Relaxed structures from a DFT study of SiF2I2 adsorbed on Si-terminated NiSi2(111)

They can include metastable forms and reference structures, such as a clean host or a free molecule. Learned potentials proposed many of the starting structures, and made any amorphous part.

A slab (F2I2Ni36Si73), relaxed in rev-vdW-DF2 with the first 54 atoms held:
113
Lattice="11.5344 0 0 -5.7672 9.9891 0 0 0 30" pbc="T T F"
Si 0 2.22 6
Si 3.845 2.22 6
Si 7.69 2.22 6
Si -1.922 5.55 6
Si 1.922 5.55 6
Si 5.767 5.55 6
Si -3.845 8.879 6
Si 0 8.879 6
Si 3.845 8.879 6
Ni 1.922 1.11 6.785
Ni 5.767 1.11 6.785
Ni 9.612 1.11 6.785
Ni 0 4.44 6.785
Ni 3.845 4.44 6.785
Ni 7.69 4.44 6.785
Ni -1.922 7.769 6.785
Ni 1.922 7.769 6.785
Ni 5.767 7.769 6.785
Si 0 0 7.57
Si 3.845 0 7.57
Si 7.69 0 7.57
Si -1.922 3.33 7.57
Si 1.922 3.33 7.57
Si 5.767 3.33 7.57
Si -3.845 6.659 7.57
Si 0 6.659 7.57
Si 3.845 6.659 7.57
Si 1.922 1.11 9.139
Si 5.767 1.11 9.139
Si 9.612 1.11 9.139
Si 0 4.44 9.139
Si 3.845 4.44 9.139
Si 7.69 4.44 9.139
Si -1.922 7.769 9.139
Si 1.922 7.769 9.139
Si 5.767 7.769 9.139
Ni 0 0 9.924
Ni 3.845 0 9.924
Ni 7.69 0 9.924
Ni -1.922 3.33 9.924
Ni 1.922 3.33 9.924
Ni 5.767 3.33 9.924
Ni -3.845 6.659 9.924
Ni 0 6.659 9.924
Ni 3.845 6.659 9.924
Si 0 2.22 10.709
Si 3.845 2.22 10.709
Si 7.69 2.22 10.709
Si -1.922 5.55 10.709
Si 1.922 5.55 10.709
Si 5.767 5.55 10.709
Si -3.845 8.879 10.709
Si 0 8.879 10.709
Si 3.845 8.879 10.709
Si -1.889 3.311 12.271
Si 1.956 3.311 12.272
Si 5.801 3.311 12.272
Si -3.812 6.64 12.271
Si 0.033 6.64 12.271
Si 3.878 6.64 12.271
Si -5.734 9.97 12.272
Si -1.89 9.97 12.272
Si 1.956 9.97 12.272
Ni 0.036 2.201 13.063
Ni 3.881 2.2 13.064
Ni 7.726 2.2 13.064
Ni -1.887 5.529 13.065
Ni 1.958 5.529 13.065
Ni 5.803 5.53 13.062
Ni -3.81 8.857 13.063
Ni 0.036 8.857 13.062
Ni 3.881 8.857 13.063
Si 1.96 1.088 13.849
Si 5.806 1.087 13.85
Si 9.651 1.088 13.849
Si 0.038 4.419 13.853
Si 3.884 4.418 13.851
Si 7.727 4.418 13.851
Si -1.884 7.747 13.853
Si 1.961 7.747 13.853
Si 5.806 7.746 13.853
Si 0.056 2.19 15.444
Si 3.899 2.189 15.446
Si 7.747 2.189 15.446
Si -1.868 5.518 15.445
Si 1.978 5.518 15.445
Si 5.823 5.519 15.442
Si -3.791 8.846 15.443
Si 0.056 8.846 15.442
Si 3.902 8.846 15.443
Ni 1.977 1.077 16.152
Ni 5.823 1.077 16.153
Ni 9.67 1.077 16.151
Ni 0.055 4.411 16.158
Ni 3.901 4.409 16.155
Ni 7.745 4.409 16.155
Ni -1.867 7.738 16.16
Ni 1.979 7.737 16.16
Ni 5.823 7.737 16.16
Si -1.866 3.299 16.887
Si 1.976 3.299 16.887
Si 5.822 3.3 16.888
Si -3.79 6.627 16.887
Si 0.055 6.631 16.887
Si 3.9 6.627 16.888
Si -5.712 9.959 16.887
Si -1.867 9.958 16.881
Si 1.978 9.958 16.881
F 0.062 9.509 20.041
I 3.792 2.119 20.189
I 7.851 2.134 20.189
Si 5.825 0.932 20.779
F 5.827 0.631 22.341

A slab (F2I2Ni36Si73), relaxed in rev-vdW-DF2 with the first 54 atoms held:
113
Lattice="11.5344 0 0 -5.7672 9.9891 0 0 0 30" pbc="T T F"
Si 0 2.22 6
Si 3.845 2.22 6
Si 7.69 2.22 6
Si -1.922 5.55 6
Si 1.922 5.55 6
Si 5.767 5.55 6
Si -3.845 8.879 6
Si 0 8.879 6
Si 3.845 8.879 6
Ni 1.922 1.11 6.785
Ni 5.767 1.11 6.785
Ni 9.612 1.11 6.785
Ni 0 4.44 6.785
Ni 3.845 4.44 6.785
Ni 7.69 4.44 6.785
Ni -1.922 7.769 6.785
Ni 1.922 7.769 6.785
Ni 5.767 7.769 6.785
Si 0 0 7.57
Si 3.845 0 7.57
Si 7.69 0 7.57
Si -1.922 3.33 7.57
Si 1.922 3.33 7.57
Si 5.767 3.33 7.57
Si -3.845 6.659 7.57
Si 0 6.659 7.57
Si 3.845 6.659 7.57
Si 1.922 1.11 9.139
Si 5.767 1.11 9.139
Si 9.612 1.11 9.139
Si 0 4.44 9.139
Si 3.845 4.44 9.139
Si 7.69 4.44 9.139
Si -1.922 7.769 9.139
Si 1.922 7.769 9.139
Si 5.767 7.769 9.139
Ni 0 0 9.924
Ni 3.845 0 9.924
Ni 7.69 0 9.924
Ni -1.922 3.33 9.924
Ni 1.922 3.33 9.924
Ni 5.767 3.33 9.924
Ni -3.845 6.659 9.924
Ni 0 6.659 9.924
Ni 3.845 6.659 9.924
Si 0 2.22 10.709
Si 3.845 2.22 10.709
Si 7.69 2.22 10.709
Si -1.922 5.55 10.709
Si 1.922 5.55 10.709
Si 5.767 5.55 10.709
Si -3.845 8.879 10.709
Si 0 8.879 10.709
Si 3.845 8.879 10.709
Si -1.889 3.31 12.272
Si 1.957 3.31 12.271
Si 5.801 3.31 12.272
Si -3.812 6.639 12.272
Si 0.034 6.64 12.273
Si 3.88 6.639 12.271
Si -5.733 9.97 12.269
Si -1.889 9.97 12.272
Si 1.956 9.97 12.272
Ni 0.037 2.197 13.062
Ni 3.882 2.199 13.067
Ni 7.726 2.199 13.065
Ni -1.887 5.528 13.064
Ni 1.96 5.528 13.062
Ni 5.804 5.528 13.067
Ni -3.81 8.859 13.062
Ni 0.037 8.859 13.064
Ni 3.883 8.858 13.062
Si 0.04 4.417 13.847
Si -1.885 7.748 13.846
Si 1.962 7.746 13.847
Si 1.961 1.087 13.853
Si 5.806 1.088 13.854
Si 9.652 1.087 13.852
Si 3.883 4.417 13.855
Si 7.728 4.417 13.854
Si 5.806 7.747 13.853
Si 0.057 2.186 15.441
Si 3.9 2.189 15.448
Si 7.744 2.189 15.444
Si -1.867 5.518 15.445
Si 1.98 5.516 15.442
Si 5.822 5.517 15.448
Si -3.793 8.849 15.44
Si 0.055 8.848 15.445
Si 3.902 8.847 15.441
Ni 0.057 4.405 16.149
Ni -1.87 7.739 16.147
Ni 1.98 7.737 16.149
Ni 1.977 1.079 16.161
Ni 5.823 1.078 16.162
Ni 9.668 1.077 16.158
Ni 3.9 4.407 16.162
Ni 7.745 4.407 16.162
Ni 5.822 7.737 16.161
Si -1.863 3.296 16.881
Si 1.975 3.3 16.889
Si 5.823 3.298 16.892
Si -3.789 6.631 16.884
Si 0.055 6.628 16.877
Si 3.896 6.629 16.889
Si -5.712 9.957 16.887
Si -1.87 9.955 16.884
Si 1.981 9.955 16.881
F 1.373 5.865 20.148
I -1.906 5.416 20.21
I 0.125 8.93 20.211
Si 0.128 6.584 20.835
F 0.342 6.461 22.407

A slab (F2I2Ni36Si73), relaxed in rev-vdW-DF2 with the first 54 atoms held:
113
Lattice="11.5344 0 0 -5.7672 9.9891 0 0 0 30" pbc="T T F"
Si 0 2.22 6
Si 3.845 2.22 6
Si 7.69 2.22 6
Si -1.922 5.55 6
Si 1.922 5.55 6
Si 5.767 5.55 6
Si -3.845 8.879 6
Si 0 8.879 6
Si 3.845 8.879 6
Ni 1.922 1.11 6.785
Ni 5.767 1.11 6.785
Ni 9.612 1.11 6.785
Ni 0 4.44 6.785
Ni 3.845 4.44 6.785
Ni 7.69 4.44 6.785
Ni -1.922 7.769 6.785
Ni 1.922 7.769 6.785
Ni 5.767 7.769 6.785
Si 0 0 7.57
Si 3.845 0 7.57
Si 7.69 0 7.57
Si -1.922 3.33 7.57
Si 1.922 3.33 7.57
Si 5.767 3.33 7.57
Si -3.845 6.659 7.57
Si 0 6.659 7.57
Si 3.845 6.659 7.57
Si 1.922 1.11 9.139
Si 5.767 1.11 9.139
Si 9.612 1.11 9.139
Si 0 4.44 9.139
Si 3.845 4.44 9.139
Si 7.69 4.44 9.139
Si -1.922 7.769 9.139
Si 1.922 7.769 9.139
Si 5.767 7.769 9.139
Ni 0 0 9.924
Ni 3.845 0 9.924
Ni 7.69 0 9.924
Ni -1.922 3.33 9.924
Ni 1.922 3.33 9.924
Ni 5.767 3.33 9.924
Ni -3.845 6.659 9.924
Ni 0 6.659 9.924
Ni 3.845 6.659 9.924
Si 0 2.22 10.709
Si 3.845 2.22 10.709
Si 7.69 2.22 10.709
Si -1.922 5.55 10.709
Si 1.922 5.55 10.709
Si 5.767 5.55 10.709
Si -3.845 8.879 10.709
Si 0 8.879 10.709
Si 3.845 8.879 10.709
Si -1.889 3.31 12.271
Si 1.956 3.31 12.271
Si 5.801 3.31 12.271
Si -3.81 6.64 12.272
Si 0.034 6.64 12.272
Si 3.878 6.64 12.272
Si -5.733 9.97 12.273
Si -1.889 9.97 12.272
Si 1.957 9.97 12.272
Ni 0.037 2.2 13.062
Ni 3.881 2.199 13.065
Ni 7.726 2.199 13.065
Ni -1.885 5.527 13.063
Ni 1.958 5.527 13.063
Ni 5.804 5.527 13.062
Ni -3.808 8.859 13.064
Ni 0.037 8.86 13.063
Ni 3.881 8.859 13.064
Si -1.883 7.747 13.849
Si 1.961 7.747 13.849
Si 5.806 7.746 13.85
Si 1.961 1.088 13.851
Si 5.806 1.089 13.853
Si 9.652 1.088 13.852
Si 0.039 4.416 13.853
Si 3.884 4.417 13.853
Si 7.729 4.417 13.853
Si 0.055 2.189 15.442
Si 3.899 2.189 15.445
Si 7.745 2.189 15.445
Si -1.865 5.516 15.443
Si 1.975 5.517 15.444
Si 5.822 5.517 15.441
Si -3.788 8.849 15.446
Si 0.055 8.85 15.444
Si 3.899 8.849 15.446
Ni 1.977 1.08 16.155
Ni 5.822 1.082 16.159
Ni 9.667 1.08 16.155
Ni 0.055 4.407 16.161
Ni 3.899 4.409 16.16
Ni 7.745 4.408 16.16
Ni -1.865 7.737 16.151
Ni 1.976 7.737 16.152
Ni 5.823 7.737 16.153
Si -1.868 3.298 16.888
Si 1.977 3.297 16.887
Si 5.822 3.301 16.887
Si -3.79 6.628 16.881
Si 0.054 6.629 16.887
Si 3.899 6.628 16.881
Si -5.713 9.959 16.888
Si -1.867 9.958 16.887
Si 1.975 9.959 16.887
F 5.825 6.166 20.045
I -3.68 8.773 20.188
I 3.795 8.773 20.187
Si 5.825 7.58 20.78
F 5.824 7.283 22.343

A slab (F2I2Ni36Si73), relaxed in rev-vdW-DF2 with the first 54 atoms held:
113
Lattice="11.5344 0 0 -5.7672 9.9891 0 0 0 30" pbc="T T F"
Si 0 2.22 6
Si 3.845 2.22 6
Si 7.69 2.22 6
Si -1.922 5.55 6
Si 1.922 5.55 6
Si 5.767 5.55 6
Si -3.845 8.879 6
Si 0 8.879 6
Si 3.845 8.879 6
Ni 1.922 1.11 6.785
Ni 5.767 1.11 6.785
Ni 9.612 1.11 6.785
Ni 0 4.44 6.785
Ni 3.845 4.44 6.785
Ni 7.69 4.44 6.785
Ni -1.922 7.769 6.785
Ni 1.922 7.769 6.785
Ni 5.767 7.769 6.785
Si 0 0 7.57
Si 3.845 0 7.57
Si 7.69 0 7.57
Si -1.922 3.33 7.57
Si 1.922 3.33 7.57
Si 5.767 3.33 7.57
Si -3.845 6.659 7.57
Si 0 6.659 7.57
Si 3.845 6.659 7.57
Si 1.922 1.11 9.139
Si 5.767 1.11 9.139
Si 9.612 1.11 9.139
Si 0 4.44 9.139
Si 3.845 4.44 9.139
Si 7.69 4.44 9.139
Si -1.922 7.769 9.139
Si 1.922 7.769 9.139
Si 5.767 7.769 9.139
Ni 0 0 9.924
Ni 3.845 0 9.924
Ni 7.69 0 9.924
Ni -1.922 3.33 9.924
Ni 1.922 3.33 9.924
Ni 5.767 3.33 9.924
Ni -3.845 6.659 9.924
Ni 0 6.659 9.924
Ni 3.845 6.659 9.924
Si 0 2.22 10.709
Si 3.845 2.22 10.709
Si 7.69 2.22 10.709
Si -1.922 5.55 10.709
Si 1.922 5.55 10.709
Si 5.767 5.55 10.709
Si -3.845 8.879 10.709
Si 0 8.879 10.709
Si 3.845 8.879 10.709
Si -1.889 3.31 12.271
Si 1.956 3.31 12.271
Si 5.801 3.31 12.271
Si -3.811 6.64 12.272
Si 0.033 6.64 12.272
Si 3.879 6.64 12.272
Si -5.734 9.97 12.272
Si -1.888 9.97 12.272
Si 1.956 9.97 12.273
Ni 0.036 2.199 13.065
Ni 3.881 2.199 13.065
Ni 7.726 2.2 13.062
Ni -1.887 5.527 13.063
Ni 1.959 5.527 13.062
Ni 5.804 5.527 13.063
Ni -3.808 8.86 13.063
Ni 0.036 8.859 13.064
Ni 3.881 8.859 13.064
Si -1.884 7.747 13.849
Si 1.961 7.746 13.85
Si 5.806 7.747 13.849
Si 1.961 1.089 13.853
Si 5.807 1.088 13.851
Si 9.65 1.088 13.851
Si 0.039 4.417 13.853
Si 3.884 4.417 13.853
Si 7.729 4.416 13.853
Si 0.054 2.189 15.445
Si 3.899 2.189 15.445
Si 7.744 2.189 15.442
Si -1.87 5.517 15.443
Si 1.977 5.517 15.441
Si 5.824 5.516 15.443
Si -3.79 8.85 15.444
Si 0.053 8.849 15.446
Si 3.901 8.849 15.446
Ni 1.977 1.082 16.159
Ni 5.822 1.08 16.155
Ni 9.666 1.08 16.156
Ni 0.054 4.409 16.159
Ni 3.9 4.408 16.16
Ni 7.744 4.407 16.16
Ni -1.869 7.737 16.152
Ni 1.977 7.737 16.153
Ni 5.824 7.737 16.151
Si -1.868 3.298 16.887
Si 1.977 3.301 16.887
Si 5.822 3.297 16.888
Si -3.791 6.629 16.887
Si 0.054 6.628 16.881
Si 3.9 6.628 16.88
Si -5.712 9.958 16.887
Si -1.87 9.959 16.887
Si 1.976 9.959 16.888
F 1.975 6.169 20.04
I -0.052 8.778 20.186
I 4.007 8.774 20.186
Si 1.976 7.583 20.777
F 1.976 7.282 22.34
